Relaxed structures from a DFT study of these cases:
- bis(ethylbenzene)molybdenum adsorbed on a full inhibitor layer of acetic acid (bound by AcOH → C2H3O2* + ½ H2; 7.4 per nm²) on bare W(110)
- the reaction [C2H3O2]* + Mo(PhEt)2 → [C2H3O2]Mo(PhEt)* + PhEt (Mo(PhEt)2 = bis(ethylbenzene)molybdenum) at a full inhibitor layer of acetic acid (bound by AcOH → C2H3O2* + ½ H2; 7.4 per nm²) on bare W(110)
- the reaction Mo(PhEt)2 → C16H19Mo* + H* (by C-H scission; Mo(PhEt)2 = bis(ethylbenzene)molybdenum) at a full inhibitor layer of acetic acid (bound by AcOH → C2H3O2* + ½ H2; 7.4 per nm²) on bare W(110)
- bis(ethylbenzene)molybdenum adsorbed on a full inhibitor layer of acetic acid (bound by AcOH → C2H3O2* + ½ H2; 7.4 per nm²), less one molecule per cell, on bare W(110)
- the reaction Mo(PhEt)2 → C16H19Mo* + H* (by C-H scission; Mo(PhEt)2 = bis(ethylbenzene)molybdenum) at a full inhibitor layer of acetic acid (bound by AcOH → C2H3O2* + ½ H2; 7.4 per nm²), less one molecule per cell, on bare W(110)
- the reaction [C2H3O2]* + Mo(PhEt)2 → [C2H3O2]Mo(PhEt)* + PhEt (Mo(PhEt)2 = bis(ethylbenzene)molybdenum) at a full inhibitor layer of acetic acid (bound by AcOH → C2H3O2* + ½ H2; 7.4 per nm²), less one molecule per cell, on bare W(110)

They can include metastable forms and reference structures, such as a clean host or a free molecule. Learned potentials proposed many of the starting structures, and made any amorphous part.

A slab (C36H50MoO20W84), relaxed in r2SCAN+rVV10 with the first 42 atoms held:
191
Lattice="12.9382 0 0 -5.9863 11.47 0 0 0 32.5" pbc="T T F"
W 3.862 0.273 6
W 11.586 0.819 6
W 6.373 1.365 6
W 1.159 1.912 6
W 8.883 2.458 6
W 3.669 3.004 6
W -1.545 3.55 6
W 6.179 4.096 6
W 0.965 4.643 6
W 8.69 5.189 6
W 3.476 5.735 6
W -1.738 6.281 6
W 5.986 6.827 6
W 0.772 7.374 6
W 8.497 7.92 6
W 3.283 8.466 6
W -1.931 9.012 6
W 5.793 9.558 6
W 0.579 10.104 6
W -4.635 10.651 6
W 3.09 11.197 6
W 0 0 8.235
W 7.724 0.546 8.235
W 2.51 1.092 8.235
W 10.235 1.639 8.235
W 5.021 2.185 8.235
W -0.193 2.731 8.235
W 7.531 3.277 8.235
W 2.317 3.823 8.235
W 10.042 4.37 8.235
W 4.828 4.916 8.235
W -0.386 5.462 8.235
W 7.338 6.008 8.235
W 2.124 6.554 8.235
W -3.09 7.101 8.235
W 4.635 7.647 8.235
W -0.579 8.193 8.235
W 7.145 8.739 8.235
W 1.931 9.285 8.235
W -3.283 9.832 8.235
W 4.441 10.378 8.235
W -0.772 10.924 8.235
W 8.888 2.456 10.449
W 3.671 3.001 10.443
W 3.857 0.273 10.463
W 11.593 0.813 10.471
W 6.374 1.361 10.471
W 1.155 1.92 10.462
W -1.548 3.554 10.453
W 6.182 4.086 10.452
W 0.968 4.64 10.458
W 8.681 5.202 10.453
W 3.476 5.73 10.452
W -1.735 6.29 10.46
W 5.982 6.846 10.475
W 0.772 7.37 10.474
W 8.492 7.928 10.477
W 3.288 8.465 10.47
W -1.935 9.014 10.457
W 5.799 9.563 10.494
W 0.58 10.106 10.459
W -4.632 10.641 10.49
W 3.095 11.192 10.451
W 10.213 1.661 12.647
W 7.516 3.269 12.646
W 10.038 4.367 12.624
W 4.815 4.896 12.63
W -0.026 0.054 12.691
W 7.754 0.533 12.664
W 2.529 1.111 12.654
W 5.026 2.172 12.677
W -0.178 2.766 12.663
W 2.316 3.838 12.673
W -0.419 5.476 12.666
W 7.346 6.002 12.653
W 2.102 6.548 12.661
W -3.109 7.121 12.669
W 4.658 7.604 12.688
W -0.599 8.187 12.675
W 1.954 9.259 12.655
W -3.269 9.839 12.712
W 4.423 10.406 12.698
W -0.722 10.902 12.654
W 7.196 8.762 12.836
H 5.492 9.018 13.599
O 2.547 0.933 14.716
O 10.269 1.945 14.724
O 0.047 2.934 14.742
O 7.323 3.175 14.714
O 2.124 3.743 14.737
O 10.043 4.148 14.698
O 4.849 4.999 14.691
O -0.483 5.696 14.733
O 7.593 5.965 14.707
O -3.268 6.772 14.725
O 1.964 9.035 14.718
O -0.458 10.951 14.718
O 12.548 0.179 14.765
O 7.582 0.34 14.75
O 5.266 2.311 14.753
O 2.04 6.808 14.77
O 4.573 7.199 14.777
O -0.688 7.916 14.756
O -3.025 10.219 14.752
O 4.537 10.708 14.759
C 7.467 8.897 15.157
C 6.287 2.788 15.329
C 10.222 3.062 15.313
C 1.095 3.322 15.339
C 4.684 6.074 15.334
C 8.669 6.255 15.308
C -0.652 6.794 15.34
C 2.06 7.939 15.34
H 8.457 8.479 15.306
H 7.617 9.959 15.318
C -3.134 11.337 15.33
C 0.595 11.295 15.328
C 5.503 11.273 15.35
H 6.51 7.314 16.243
H 5.538 8.734 16.166
C 6.567 8.395 16.297
C 11.326 0.006 16.816
C 6.316 2.905 16.82
C 10.414 3.108 16.797
C 1.119 3.28 16.834
C 4.634 5.937 16.823
C 8.718 5.954 16.758
C -0.778 6.747 16.83
C 2.237 8.039 16.823
C 0.624 11.067 16.807
C -2.896 11.454 16.797
H 8.544 4.887 16.886
H 10.428 0.597 16.976
H 3.624 0.915 16.989
H 3.139 8.627 17.007
H 0.163 10.102 17.012
H 11.307 2.55 17.059
H 6.617 3.918 17.075
H 10.517 4.133 17.131
H 3.853 5.218 17.077
H -1.337 5.86 17.117
H 7.076 2.235 17.227
H 0.784 2.301 17.177
H 2.124 3.475 17.2
H 0.431 4.031 17.229
H 5.584 5.536 17.173
H 9.669 6.237 17.191
H -1.265 7.646 17.206
H -2.333 10.601 17.166
H 1.645 11.099 17.183
H 2.13 0.024 17.318
H 6.007 0.349 17.314
H 12.195 0.479 17.268
H 9.563 2.648 17.308
H 5.345 2.685 17.26
H 7.933 6.481 17.301
H 0.21 6.658 17.281
H 4.469 6.882 17.323
H 2.326 7.061 17.284
H 1.404 8.58 17.264
H 5.173 10.517 17.291
H -3.831 8.805 17.358
C 6.985 8.796 17.712
C -4.61 9.024 18.08
H 4.955 8.794 18.486
C 5.993 9.02 18.712
H 7.002 4.855 18.975
H 9.415 5.409 19.347
C -4.27 9.623 19.326
H 4.629 5.502 19.431
H -3.233 9.838 19.56
C 7.289 5.503 19.796
Mo 7.497 7.778 19.869
C 6.302 9.683 19.931
C 8.659 5.804 20.017
C 7.644 10.014 20.222
C 4.85 5.593 20.497
H 5.515 9.924 20.638
C 6.286 5.995 20.674
H 5.164 3.466 20.797
H 4.202 6.383 20.889
H 3.496 3.986 21.066
C 9.037 6.625 21.097
C 4.542 4.269 21.199
H -5.044 10.495 21.161
H -2.858 6.877 21.251
C 6.676 6.827 21.75
C 8.043 7.165 21.953
H 4.744 4.339 22.269
H 5.917 7.243 22.404
H 8.323 7.819 22.77

A slab (C36H50MoO20W84), relaxed in r2SCAN+rVV10 with the first 42 atoms held:
191
Lattice="12.9382 0 0 -5.9863 11.47 0 0 0 32.5" pbc="T T F"
W 3.862 0.273 6
W 11.586 0.819 6
W 6.373 1.365 6
W 1.159 1.912 6
W 8.883 2.458 6
W 3.669 3.004 6
W -1.545 3.55 6
W 6.179 4.096 6
W 0.965 4.643 6
W 8.69 5.189 6
W 3.476 5.735 6
W -1.738 6.281 6
W 5.986 6.827 6
W 0.772 7.374 6
W 8.497 7.92 6
W 3.283 8.466 6
W -1.931 9.012 6
W 5.793 9.558 6
W 0.579 10.104 6
W -4.635 10.651 6
W 3.09 11.197 6
W 0 0 8.235
W 7.724 0.546 8.235
W 2.51 1.092 8.235
W 10.235 1.639 8.235
W 5.021 2.185 8.235
W -0.193 2.731 8.235
W 7.531 3.277 8.235
W 2.317 3.823 8.235
W 10.042 4.37 8.235
W 4.828 4.916 8.235
W -0.386 5.462 8.235
W 7.338 6.008 8.235
W 2.124 6.554 8.235
W -3.09 7.101 8.235
W 4.635 7.647 8.235
W -0.579 8.193 8.235
W 7.145 8.739 8.235
W 1.931 9.285 8.235
W -3.283 9.832 8.235
W 4.441 10.378 8.235
W -0.772 10.924 8.235
W 8.885 2.457 10.449
W 3.67 3.002 10.443
W 3.859 0.273 10.462
W 11.593 0.814 10.463
W 6.374 1.36 10.47
W 1.157 1.922 10.457
W -1.551 3.556 10.453
W 6.181 4.087 10.454
W 0.968 4.64 10.458
W 8.681 5.201 10.459
W 3.476 5.73 10.453
W -1.736 6.288 10.459
W 5.983 6.846 10.478
W 0.772 7.37 10.475
W 8.492 7.926 10.475
W 3.289 8.467 10.474
W -1.933 9.014 10.457
W 5.797 9.563 10.496
W 0.583 10.106 10.461
W -4.628 10.64 10.481
W 3.097 11.19 10.455
W 10.212 1.661 12.635
W 7.505 3.27 12.646
W 10.033 4.367 12.639
W 4.812 4.898 12.631
W -0.011 0.055 12.658
W 7.752 0.529 12.667
W 2.532 1.113 12.65
W 5.019 2.17 12.671
W -0.187 2.769 12.66
W 2.308 3.836 12.68
W -0.427 5.471 12.663
W 7.345 6.003 12.666
W 2.099 6.547 12.658
W -3.107 7.118 12.663
W 4.656 7.608 12.691
W -0.596 8.187 12.676
W 1.962 9.261 12.664
W -3.267 9.839 12.707
W 4.436 10.41 12.721
W -0.718 10.9 12.657
W 7.199 8.761 12.832
H 5.493 9.019 13.61
O 12.638 0.218 14.696
O 2.557 0.935 14.711
O 10.176 1.91 14.696
O 5.229 2.309 14.744
O 0.007 2.941 14.736
O 7.281 3.177 14.717
O 2.085 3.75 14.746
O 9.944 4.114 14.733
O 4.839 5.003 14.698
O -0.505 5.683 14.723
O 7.608 5.983 14.735
O -3.253 6.791 14.708
O 1.961 9.021 14.729
O -3.022 10.218 14.749
O -0.454 10.951 14.724
O 7.583 0.345 14.751
O 2.015 6.793 14.763
O 4.542 7.199 14.767
O -0.692 7.904 14.761
O 4.627 10.759 14.815
C 7.46 8.92 15.15
C 6.236 2.806 15.327
C 9.972 2.992 15.313
C 1.041 3.352 15.339
C 4.658 6.08 15.333
C 8.677 6.322 15.32
C -0.678 6.776 15.338
C 2.02 7.917 15.343
H 8.443 8.497 15.333
H 7.62 9.983 15.293
C -3.12 11.339 15.323
C 0.598 11.3 15.332
C 5.612 11.351 15.341
H 5.484 8.76 16.05
H 6.481 7.364 16.256
C 6.508 8.449 16.258
C 11.603 0.248 16.785
H 11.715 1.329 16.843
C 9.721 2.921 16.788
C 6.217 2.968 16.814
C 1.027 3.343 16.835
C 4.587 5.965 16.822
C 8.759 6.186 16.796
C -0.851 6.696 16.822
C 2.111 7.993 16.835
C 0.637 11.078 16.811
C -2.853 11.465 16.786
H 3.715 0.902 16.95
H 8.856 3.529 17.032
H 9.448 5.383 17.037
H -1.565 5.908 17.046
H 0.176 10.116 17.027
H 9.537 1.893 17.083
H 6.595 3.959 17.055
H 3.816 5.236 17.08
H 2.956 8.636 17.089
H 1.112 2.31 17.18
H 5.21 2.846 17.207
H 0.08 3.743 17.199
H 1.86 3.921 17.231
H 5.537 5.587 17.197
H 7.787 5.976 17.228
H 9.148 7.096 17.244
H -1.2 7.644 17.229
H 1.217 8.464 17.237
H -2.323 10.594 17.161
H 1.661 11.109 17.179
H 2.187 0.096 17.322
H 6.025 0.363 17.322
H 6.89 2.248 17.28
H 10.579 3.307 17.345
H 0.094 6.417 17.289
H 4.398 6.915 17.301
H 2.234 7.012 17.281
H 6.485 11.277 17.273
H 4.709 11.397 17.29
H -4.003 9.093 17.482
C 6.801 8.918 17.68
C 8.09 9.257 18.14
H 4.713 8.886 18.247
C 5.716 9.134 18.576
H 7.08 4.991 19.029
H 4.793 5.008 19.388
C -4.647 9.903 19.391
H 9.384 5.829 19.524
H 3.779 7.3 19.678
H -3.647 10.183 19.701
C 7.237 5.696 19.839
C 5.885 9.827 19.802
Mo 7.205 7.99 19.877
H 2.667 5.997 20.14
C 8.547 6.152 20.132
C 7.177 10.234 20.202
C 4.763 5.501 20.362
C 3.606 6.494 20.393
H 5.028 10.041 20.431
C 6.126 6.085 20.635
H 4.578 4.708 21.098
H 7.321 10.746 21.146
C 8.761 7.024 21.22
H 3.482 6.944 21.379
H -3.182 7.395 21.436
C 6.351 6.972 21.715
C 7.658 7.454 22.002
H 5.52 7.298 22.33
H 7.811 8.134 22.832

A slab (C20H30O20W84), relaxed in r2SCAN+rVV10 with the first 42 atoms held:
154
Lattice="12.9382 0 0 -5.9863 11.47 0 0 0 25" pbc="T T F"
W 3.862 0.273 6
W 11.586 0.819 6
W 6.373 1.365 6
W 1.159 1.912 6
W 8.883 2.458 6
W 3.669 3.004 6
W -1.545 3.55 6
W 6.179 4.096 6
W 0.965 4.643 6
W 8.69 5.189 6
W 3.476 5.735 6
W -1.738 6.281 6
W 5.986 6.827 6
W 0.772 7.374 6
W 8.497 7.92 6
W 3.283 8.466 6
W -1.931 9.012 6
W 5.793 9.558 6
W 0.579 10.104 6
W -4.635 10.651 6
W 3.09 11.197 6
W 0 0 8.235
W 7.724 0.546 8.235
W 2.51 1.092 8.235
W 10.235 1.639 8.235
W 5.021 2.185 8.235
W -0.193 2.731 8.235
W 7.531 3.277 8.235
W 2.317 3.823 8.235
W 10.042 4.37 8.235
W 4.828 4.916 8.235
W -0.386 5.462 8.235
W 7.338 6.008 8.235
W 2.124 6.554 8.235
W -3.09 7.101 8.235
W 4.635 7.647 8.235
W -0.579 8.193 8.235
W 7.145 8.739 8.235
W 1.931 9.285 8.235
W -3.283 9.832 8.235
W 4.441 10.378 8.235
W -0.772 10.924 8.235
W 3.858 0.274 10.469
W 11.592 0.816 10.47
W 6.375 1.364 10.484
W 1.156 1.919 10.472
W 8.888 2.456 10.466
W 3.67 3.005 10.458
W -1.552 3.549 10.467
W 6.179 4.088 10.467
W 0.966 4.639 10.467
W 8.684 5.19 10.462
W 3.477 5.735 10.467
W -1.736 6.283 10.464
W 5.973 6.812 10.451
W 0.771 7.369 10.479
W 8.496 7.922 10.458
W 3.279 8.465 10.464
W -1.928 9.014 10.453
W 5.798 9.562 10.463
W 0.578 10.108 10.466
W -4.62 10.671 10.454
W 3.093 11.193 10.458
W 7.154 8.75 12.535
W 12.93 0 12.68
W 7.736 0.533 12.685
W 2.528 1.08 12.678
W 10.219 1.647 12.676
W 5.013 2.199 12.686
W -0.18 2.725 12.679
W 7.512 3.293 12.672
W 2.317 3.837 12.685
W 10.035 4.361 12.67
W 4.811 4.935 12.679
W -0.414 5.468 12.668
W 7.345 6.012 12.657
W 2.116 6.55 12.671
W -3.11 7.114 12.656
W 4.677 7.653 12.663
W -0.593 8.19 12.681
W 1.958 9.267 12.666
W -3.292 9.831 12.685
W 4.45 10.367 12.683
W -0.756 10.9 12.663
O 7.301 3.224 14.744
O 2.109 3.707 14.749
O 4.885 5.225 14.749
O -0.473 5.683 14.74
O -3.299 7.014 14.735
O 1.97 9.028 14.738
O -0.552 10.965 14.728
O 7.5 0.335 14.773
O 2.518 0.823 14.756
O 10.24 1.899 14.752
O 5.235 2.383 14.77
O 0.046 2.855 14.762
O 9.991 4.117 14.754
O 7.529 6.306 14.759
O 2.139 6.805 14.765
O 4.792 7.457 14.766
O -0.665 7.905 14.765
O -3.292 10.068 14.765
O 4.626 10.503 14.753
O 6.724 11.261 14.778
C 10.099 3.006 15.35
C 8.569 6.733 15.342
C -0.656 6.779 15.345
C 2.096 7.929 15.348
C 0.5 11.309 15.343
C 6.253 2.857 15.353
C 1.089 3.268 15.351
C 4.882 6.337 15.352
C 5.656 10.904 15.362
C -3.356 11.185 15.357
C 6.257 2.988 16.844
C 10.084 2.999 16.846
C 1.108 3.243 16.848
C 5.013 6.307 16.843
C -0.881 6.708 16.823
C 8.509 6.976 16.82
C 2.212 7.987 16.84
C 0.5 11.101 16.825
C 5.63 10.921 16.859
C -3.32 11.192 16.853
H -1.697 6.009 17.012
H 0.129 10.097 17.026
H 6.615 3.981 17.11
H 5.996 5.912 17.094
H -3.552 7.526 17.147
H 7.608 7.545 17.054
H 3.042 8.646 17.097
H 12.076 0.368 17.229
H 3.055 0.673 17.215
H 9.763 2.027 17.215
H 0.756 2.274 17.204
H 11.099 3.191 17.205
H 2.113 3.438 17.216
H 9.431 3.785 17.22
H 0.427 4.01 17.225
H -1.127 7.688 17.227
H 6.209 10.075 17.241
H -2.714 10.363 17.215
H 4.606 10.841 17.216
H -4.339 11.068 17.23
H 1.497 11.231 17.241
H 5.79 0.328 17.295
H 6.96 2.27 17.27
H 5.263 2.825 17.254
H 4.269 5.63 17.266
H 0.01 6.319 17.319
H 2.37 6.998 17.26
H 4.909 7.302 17.267
H 1.308 8.423 17.264
H 8.45 6.026 17.359

A slab (C28H40MoO20W84), relaxed in r2SCAN+rVV10 with the first 42 atoms held:
173
Lattice="12.9382 0 0 -5.9863 11.47 0 0 0 32.5" pbc="T T F"
W 3.862 0.273 6
W 11.586 0.819 6
W 6.373 1.365 6
W 1.159 1.912 6
W 8.883 2.458 6
W 3.669 3.004 6
W -1.545 3.55 6
W 6.179 4.096 6
W 0.965 4.643 6
W 8.69 5.189 6
W 3.476 5.735 6
W -1.738 6.281 6
W 5.986 6.827 6
W 0.772 7.374 6
W 8.497 7.92 6
W 3.283 8.466 6
W -1.931 9.012 6
W 5.793 9.558 6
W 0.579 10.104 6
W -4.635 10.651 6
W 3.09 11.197 6
W 0 0 8.235
W 7.724 0.546 8.235
W 2.51 1.092 8.235
W 10.235 1.639 8.235
W 5.021 2.185 8.235
W -0.193 2.731 8.235
W 7.531 3.277 8.235
W 2.317 3.823 8.235
W 10.042 4.37 8.235
W 4.828 4.916 8.235
W -0.386 5.462 8.235
W 7.338 6.008 8.235
W 2.124 6.554 8.235
W -3.09 7.101 8.235
W 4.635 7.647 8.235
W -0.579 8.193 8.235
W 7.145 8.739 8.235
W 1.931 9.285 8.235
W -3.283 9.832 8.235
W 4.441 10.378 8.235
W -0.772 10.924 8.235
W 3.865 0.27 10.472
W 11.592 0.819 10.467
W 6.38 1.364 10.489
W 1.157 1.918 10.47
W 8.888 2.457 10.469
W 3.673 3.003 10.458
W -1.554 3.549 10.467
W 6.179 4.088 10.468
W 0.967 4.638 10.47
W 8.681 5.191 10.463
W 3.475 5.733 10.467
W -1.738 6.283 10.465
W 5.971 6.813 10.451
W 0.763 7.36 10.472
W 8.494 7.924 10.457
W 3.276 8.463 10.463
W -1.928 9.012 10.455
W 5.799 9.566 10.461
W 0.58 10.105 10.472
W -4.618 10.672 10.454
W 3.098 11.203 10.458
W 7.15 8.757 12.535
W 1.958 9.262 12.606
W 0 0.003 12.68
W 7.735 0.544 12.697
W 2.537 1.076 12.678
W 10.218 1.651 12.683
W 5.016 2.202 12.688
W -0.18 2.722 12.679
W 7.508 3.296 12.68
W 2.32 3.822 12.686
W 10.028 4.364 12.672
W 4.808 4.935 12.675
W -0.421 5.466 12.672
W 7.337 6.02 12.655
W 2.11 6.544 12.69
W -3.116 7.114 12.657
W 4.666 7.656 12.655
W -0.594 8.184 12.685
W -3.292 9.827 12.688
W 4.462 10.389 12.675
W -0.752 10.9 12.671
H 2.974 9.088 14.529
O 2.111 3.679 14.739
O -0.506 5.675 14.744
O 2.116 6.59 14.746
O -3.308 7.012 14.733
H 1.15 9.114 14.74
O -0.582 11.01 14.748
O 7.476 0.365 14.801
O 2.525 0.819 14.752
O 10.237 1.907 14.754
O 5.222 2.411 14.772
O 0.039 2.858 14.754
O 7.286 3.253 14.753
O 9.98 4.122 14.752
O 4.883 5.232 14.753
O 7.516 6.319 14.761
O 4.772 7.464 14.763
O -0.687 7.894 14.764
O -3.297 10.064 14.764
O 4.656 10.537 14.753
O 6.757 11.274 14.777
C 2.124 8.915 15.236
C 1.083 3.269 15.348
C 4.865 6.345 15.348
C 8.56 6.739 15.343
C 6.228 2.908 15.358
C 10.089 3.013 15.353
C -0.676 6.771 15.357
C 5.69 10.923 15.366
C -3.36 11.181 15.357
C 0.448 11.396 15.376
C 2.143 7.499 15.637
H 2.266 9.611 16.055
C 10.058 3.006 16.847
C 6.196 3.104 16.842
C 1.085 3.281 16.841
C 4.988 6.326 16.842
C -0.876 6.716 16.837
C 8.505 6.985 16.821
O 2.188 7.193 16.868
C 5.666 10.928 16.863
C -3.336 11.186 16.852
C 0.414 11.256 16.868
H 7.646 7.622 17.047
H 6.597 4.09 17.073
H -1.667 5.996 17.054
H 6.014 6.093 17.119
H 0.218 10.211 17.116
H 12.085 0.386 17.239
H 2.983 0.683 17.224
H 9.741 2.031 17.213
H 0.822 2.289 17.215
H 5.182 3.008 17.227
H 11.065 3.208 17.221
H 2.057 3.591 17.222
H 9.393 3.787 17.213
H 0.329 3.988 17.189
H -3.523 7.472 17.158
H -1.142 7.698 17.223
H 6.273 10.098 17.239
H -2.691 10.387 17.215
H 4.647 10.81 17.225
H -4.349 11.002 17.221
H 7.341 0.098 17.318
H 5.577 0.375 17.274
H 6.846 2.375 17.326
H 4.4 5.468 17.251
H 0.041 6.377 17.326
H 4.754 7.312 17.274
H 8.371 6.043 17.359
Mo 3.028 6.441 18.538
H 3.167 3.629 19.542
H 0.88 4.676 19.547
C 3.044 4.664 19.836
C 1.744 5.262 19.838
H 5.172 5.019 20.089
H 0.615 7.104 20.132
C 4.18 5.45 20.171
C 1.591 6.636 20.183
H 6.121 7.292 20.167
C 4.056 6.841 20.448
H 5.091 8.7 20.385
C 2.748 7.422 20.458
H 2.652 8.493 20.607
C 5.268 7.678 20.738
C 5.616 7.701 22.227
H 6.486 8.332 22.423
H 5.837 6.694 22.587
H 4.778 8.084 22.811

A slab (C28H40MoO20W84, net moment 0.5 μB), relaxed in r2SCAN+rVV10 with the first 42 atoms held:
173
Lattice="12.9382 0 0 -5.9863 11.47 0 0 0 32.5" pbc="T T F"
W 3.862 0.273 6
W 11.586 0.819 6
W 6.373 1.365 6
W 1.159 1.912 6
W 8.883 2.458 6
W 3.669 3.004 6
W -1.545 3.55 6
W 6.179 4.096 6
W 0.965 4.643 6
W 8.69 5.189 6
W 3.476 5.735 6
W -1.738 6.281 6
W 5.986 6.827 6
W 0.772 7.374 6
W 8.497 7.92 6
W 3.283 8.466 6
W -1.931 9.012 6
W 5.793 9.558 6
W 0.579 10.104 6
W -4.635 10.651 6
W 3.09 11.197 6
W 0 0 8.235
W 7.724 0.546 8.235
W 2.51 1.092 8.235
W 10.235 1.639 8.235
W 5.021 2.185 8.235
W -0.193 2.731 8.235
W 7.531 3.277 8.235
W 2.317 3.823 8.235
W 10.042 4.37 8.235
W 4.828 4.916 8.235
W -0.386 5.462 8.235
W 7.338 6.008 8.235
W 2.124 6.554 8.235
W -3.09 7.101 8.235
W 4.635 7.647 8.235
W -0.579 8.193 8.235
W 7.145 8.739 8.235
W 1.931 9.285 8.235
W -3.283 9.832 8.235
W 4.441 10.378 8.235
W -0.772 10.924 8.235
W 5.97 6.814 10.45
W 3.864 0.27 10.472
W 11.592 0.82 10.468
W 6.38 1.364 10.489
W 1.158 1.918 10.471
W 8.887 2.457 10.469
W 3.672 3.003 10.457
W -1.553 3.549 10.467
W 6.179 4.089 10.468
W 0.967 4.638 10.47
W 8.681 5.191 10.463
W 3.474 5.733 10.468
W -1.738 6.282 10.465
W 0.764 7.36 10.473
W 8.494 7.924 10.457
W 3.277 8.464 10.462
W -1.928 9.012 10.456
W 5.8 9.566 10.461
W 0.581 10.105 10.472
W -4.617 10.671 10.454
W 3.097 11.202 10.458
W 7.151 8.757 12.535
W 1.959 9.262 12.607
W 0.001 0.004 12.678
W 7.735 0.545 12.697
W 2.538 1.076 12.679
W 10.219 1.651 12.682
W 5.015 2.202 12.687
W -0.179 2.723 12.681
W 7.508 3.297 12.679
W 2.318 3.821 12.687
W 10.029 4.363 12.672
W 4.807 4.935 12.672
W -0.42 5.466 12.672
W 7.337 6.02 12.655
W 2.111 6.543 12.687
W -3.116 7.114 12.659
W 4.667 7.657 12.653
W -0.594 8.182 12.685
W -3.292 9.826 12.688
W 4.461 10.387 12.675
W -0.751 10.9 12.671
H 2.977 9.089 14.52
O 2.113 3.678 14.743
O -0.506 5.673 14.747
O -3.31 7.01 14.736
H 1.149 9.114 14.72
O -0.582 11.01 14.749
O 7.474 0.368 14.803
O 2.526 0.819 14.753
O 10.239 1.907 14.755
O 5.223 2.41 14.772
O 0.041 2.855 14.758
O 7.287 3.253 14.753
O 9.981 4.122 14.753
O 4.881 5.233 14.751
O 7.516 6.307 14.763
O 2.123 6.593 14.765
O 4.777 7.467 14.762
O -0.686 7.893 14.767
O -3.298 10.064 14.766
O 4.656 10.537 14.754
O 6.756 11.277 14.779
C 2.122 8.923 15.226
C 4.868 6.347 15.343
C 8.56 6.728 15.345
C 6.23 2.905 15.358
C 10.093 3.014 15.352
C 1.085 3.266 15.351
C -0.679 6.769 15.357
C 5.69 10.923 15.366
C -3.361 11.181 15.358
C 0.446 11.398 15.376
C 2.146 7.512 15.638
H 2.259 9.624 16.041
C 10.072 3.004 16.848
C 6.202 3.096 16.843
C 1.087 3.279 16.844
C 4.991 6.326 16.837
C -0.88 6.715 16.838
C 8.5 6.971 16.823
O 2.19 7.228 16.881
C 5.665 10.925 16.864
C -3.342 11.188 16.854
C 0.413 11.258 16.869
H 7.669 7.647 17.038
H 6.591 4.085 17.076
H -1.652 5.975 17.059
H 6.014 6.085 17.118
H 0.222 10.211 17.116
H 12.081 0.383 17.242
H 2.992 0.681 17.223
H 9.676 2.057 17.212
H 0.759 2.309 17.223
H 5.19 2.984 17.231
H 11.098 3.111 17.212
H 2.077 3.525 17.224
H 9.482 3.838 17.225
H 0.381 4.038 17.188
H 4.39 5.474 17.236
H -3.513 7.417 17.173
H -1.17 7.693 17.219
H 6.275 10.096 17.237
H -2.712 10.38 17.222
H 4.646 10.803 17.225
H -4.36 11.024 17.219
H 7.34 0.104 17.316
H 5.575 0.373 17.276
H 6.863 2.373 17.321
H 0.046 6.403 17.328
H 4.765 7.315 17.266
H 8.316 6.036 17.358
Mo 3.043 6.473 18.54
H 3.201 3.672 19.562
H 0.915 4.718 19.583
C 3.083 4.709 19.853
C 1.781 5.305 19.866
H 5.215 5.07 20.048
H 6.163 7.344 20.111
C 4.224 5.499 20.16
C 1.633 6.682 20.206
H 0.658 7.15 20.166
H 5.138 8.754 20.334
C 4.104 6.893 20.426
C 2.794 7.471 20.456
H 2.696 8.539 20.618
C 5.319 7.734 20.691
C 5.689 7.766 22.175
H 6.573 8.383 22.35
H 5.896 6.76 22.543
H 4.867 8.172 22.767
